Relaxed structures from a DFT study of In on Si's site next to interstitial Cu in Si (Fd-3m)

They can include metastable forms, forms that only their symmetry keeps from distorting, and reference structures, such as a clean host or a free molecule. Many lattices were held, and may come from another functional. Learned potentials proposed many of the starting structures, and made any amorphous part.

A supercell with the defect (1 Cu, 1 In and 215 Si atoms), relaxed in r2SCAN:
217
Lattice="16.3327 0 0 0 0 16.3327 0 -16.3327 0" pbc="T T T"
Si 0.683 -15.652 0.681
Si 6.125 -15.652 0.681
Si 11.566 -15.652 0.681
Si 3.404 -12.932 0.68
Si 8.847 -12.929 0.679
Si 14.292 -12.949 0.698
Si 0.685 -10.213 0.685
Si 6.125 -10.211 0.681
Si 11.573 -10.204 0.676
Si 3.421 -7.487 0.699
Si 8.828 -7.485 0.698
Si 14.291 -7.486 0.681
Si 0.677 -4.768 0.676
Si 6.125 -4.762 0.681
Si 11.564 -4.759 0.685
Si 3.402 -2.042 0.679
Si 8.845 -2.041 0.68
Si 14.29 -2.023 0.699
Si 4.764 -14.291 2.041
Si 10.206 -14.291 2.039
Si 15.654 -14.301 2.048
Si 2.045 -11.572 2.042
Si 7.486 -11.571 2.039
Si 12.928 -11.571 2.039
Si 4.774 -8.849 2.048
Si 10.206 -8.848 2.039
Si 15.654 -8.848 2.039
Si 2.044 -6.122 2.04
Si 7.476 -6.123 2.048
Si 12.929 -6.123 2.039
Si 4.764 -3.4 2.039
Si 10.205 -3.399 2.043
Si 15.655 -3.4 2.04
Si 2.044 -0.68 2.039
Si 7.486 -0.68 2.041
Si 12.928 -0.671 2.048
Si 3.403 -15.653 3.402
Si 8.846 -15.652 3.402
Si 14.291 -15.653 3.401
Si 0.685 -12.936 3.4
Si 6.125 -12.931 3.402
Si 11.567 -12.932 3.398
Si 3.408 -10.214 3.4
Si 8.845 -10.21 3.398
Si 14.291 -10.209 3.398
Si 0.681 -7.487 3.398
Si 6.125 -7.486 3.401
Si 11.568 -7.485 3.398
Si 3.405 -4.762 3.399
Si 8.841 -4.759 3.4
Si 14.291 -4.763 3.398
Si 0.683 -2.04 3.399
Si 6.124 -2.041 3.402
Si 11.563 -2.037 3.401
Si 2.044 -14.293 4.765
Si 7.485 -14.292 4.763
Si 12.926 -14.301 4.752
Si 4.766 -11.571 4.765
Si 10.202 -11.575 4.755
Si 15.648 -11.579 4.753
Si 7.476 -8.851 4.752
Si 12.922 -8.855 4.759
Si 2.052 -8.842 4.754
Si 4.774 -6.121 4.752
Si 10.198 -6.129 4.754
Si 15.662 -6.116 4.758
Si 2.048 -3.397 4.756
Si 7.484 -3.4 4.765
Si 12.935 -3.392 4.754
Si 4.765 -0.68 4.763
Si 10.206 -0.679 4.765
Si 15.656 -0.67 4.752
Si 0.683 -15.653 6.124
Si 6.124 -15.652 6.124
Si 11.566 -15.652 6.125
Si 14.291 -12.955 6.105
Si 3.405 -12.934 6.124
Si 8.845 -12.932 6.125
Si 0.707 -10.235 6.099
Si 6.125 -10.211 6.125
Si 11.56 -10.217 6.115
Si 3.426 -7.486 6.105
Si 8.823 -7.486 6.105
Si 14.291 -7.486 6.107
Si 0.689 -4.755 6.116
Si 6.124 -4.761 6.125
Si 11.543 -4.738 6.099
Si 3.404 -2.041 6.125
Si 8.843 -2.039 6.124
Si 14.291 -2.018 6.105
Si 12.924 -11.603 7.446
Si 10.174 -8.853 7.447
Si 2.076 -6.118 7.447
Si 15.659 -3.368 7.447
Si 4.765 -14.292 7.485
Si 10.206 -14.292 7.485
Si 15.653 -14.295 7.484
Si 2.049 -11.577 7.494
Si 7.485 -11.571 7.485
Si 15.679 -8.873 7.459
Si 4.767 -8.848 7.484
Si 7.482 -6.124 7.484
Si 12.904 -6.098 7.46
Si 4.765 -3.4 7.485
Si 10.2 -3.395 7.494
Si 2.044 -0.68 7.485
Si 7.485 -0.679 7.485
Si 12.929 -0.677 7.484
Si 3.403 -15.652 8.846
Si 8.846 -15.653 8.846
Si 14.291 -15.653 8.847
Si 0.676 -12.931 8.85
Si 6.124 -12.931 8.846
Si 11.566 -12.934 8.847
Si 14.267 -10.26 8.813
Si 3.403 -10.204 8.85
Si 8.842 -10.211 8.847
Si 0.732 -7.464 8.813
Si 6.124 -7.486 8.847
Si 11.517 -7.51 8.814
Si 3.406 -4.762 8.847
Si 8.845 -4.769 8.85
Si 14.313 -4.712 8.813
Si 0.683 -2.038 8.847
Si 6.125 -2.041 8.846
Si 11.573 -2.041 8.85
Cu 14.286 -7.493 8.957
Si 12.796 -8.981 10.135
Si 15.784 -5.993 10.132
Si 2.043 -14.293 10.208
Si 7.477 -14.3 10.206
Si 12.93 -14.292 10.208
Si 4.766 -11.57 10.208
Si 10.18 -11.597 10.212
Si 15.655 -11.566 10.215
Si 2.038 -8.849 10.215
Si 7.485 -8.847 10.207
Si 4.765 -6.124 10.208
Si 10.211 -6.122 10.215
Si 2.068 -3.376 10.211
Si 7.484 -3.401 10.208
Si 12.927 -3.406 10.215
Si 4.772 -0.672 10.206
Si 10.206 -0.679 10.208
Si 15.653 -0.679 10.208
Si 0.681 -15.653 11.57
Si 6.124 -15.653 11.569
Si 11.567 -15.652 11.57
Si 3.422 -12.951 11.569
Si 8.827 -12.95 11.571
Si 14.291 -12.933 11.569
Si 11.517 -10.26 11.599
Si 0.718 -10.247 11.584
Si 6.125 -10.21 11.57
Si 3.404 -7.486 11.57
Si 8.844 -7.486 11.569
In 14.29 -7.487 11.644
Si 6.124 -4.763 11.57
Si 0.73 -4.714 11.596
Si 11.53 -4.726 11.584
Si 3.42 -2.024 11.571
Si 8.826 -2.022 11.569
Si 14.291 -2.04 11.57
Si 4.773 -14.301 12.932
Si 10.207 -14.292 12.931
Si 15.655 -14.291 12.931
Si 2.074 -11.6 12.928
Si 7.485 -11.57 12.931
Si 12.942 -11.573 12.942
Si 4.764 -8.849 12.931
Si 10.204 -8.835 12.942
Si 2.045 -6.136 12.942
Si 7.486 -6.122 12.931
Si 4.765 -3.401 12.931
Si 10.177 -3.371 12.928
Si 15.641 -3.399 12.942
Si 2.043 -0.679 12.931
Si 7.476 -0.671 12.932
Si 12.928 -0.68 12.931
Si 15.765 -8.958 13.03
Si 12.819 -6.012 13.029
Si 3.404 -15.653 14.293
Si 8.845 -15.651 14.293
Si 14.291 -15.652 14.292
Si 0.683 -12.933 14.294
Si 6.125 -12.932 14.293
Si 11.57 -12.932 14.293
Si 3.406 -10.212 14.294
Si 8.845 -10.207 14.293
Si 14.31 -10.238 14.328
Si 0.711 -7.506 14.329
Si 6.124 -7.486 14.292
Si 11.538 -7.467 14.328
Si 3.404 -4.765 14.293
Si 8.844 -4.761 14.294
Si 14.271 -4.733 14.329
Si 0.679 -2.04 14.294
Si 6.123 -2.041 14.293
Si 11.565 -2.038 14.294
Si 12.935 -8.842 15.646
Si 15.648 -6.128 15.647
Si 2.044 -14.293 15.652
Si 7.487 -14.29 15.653
Si 12.93 -14.294 15.655
Si 4.766 -11.571 15.653
Si 10.21 -11.567 15.651
Si 15.652 -11.597 15.681
Si 2.071 -8.847 15.681
Si 7.483 -8.847 15.655
Si 4.767 -6.124 15.655
Si 10.18 -6.125 15.681
Si 2.041 -3.404 15.652
Si 7.484 -3.4 15.653
Si 12.93 -3.373 15.682
Si 4.763 -0.681 15.653
Si 10.206 -0.678 15.653
Si 15.653 -0.677 15.655
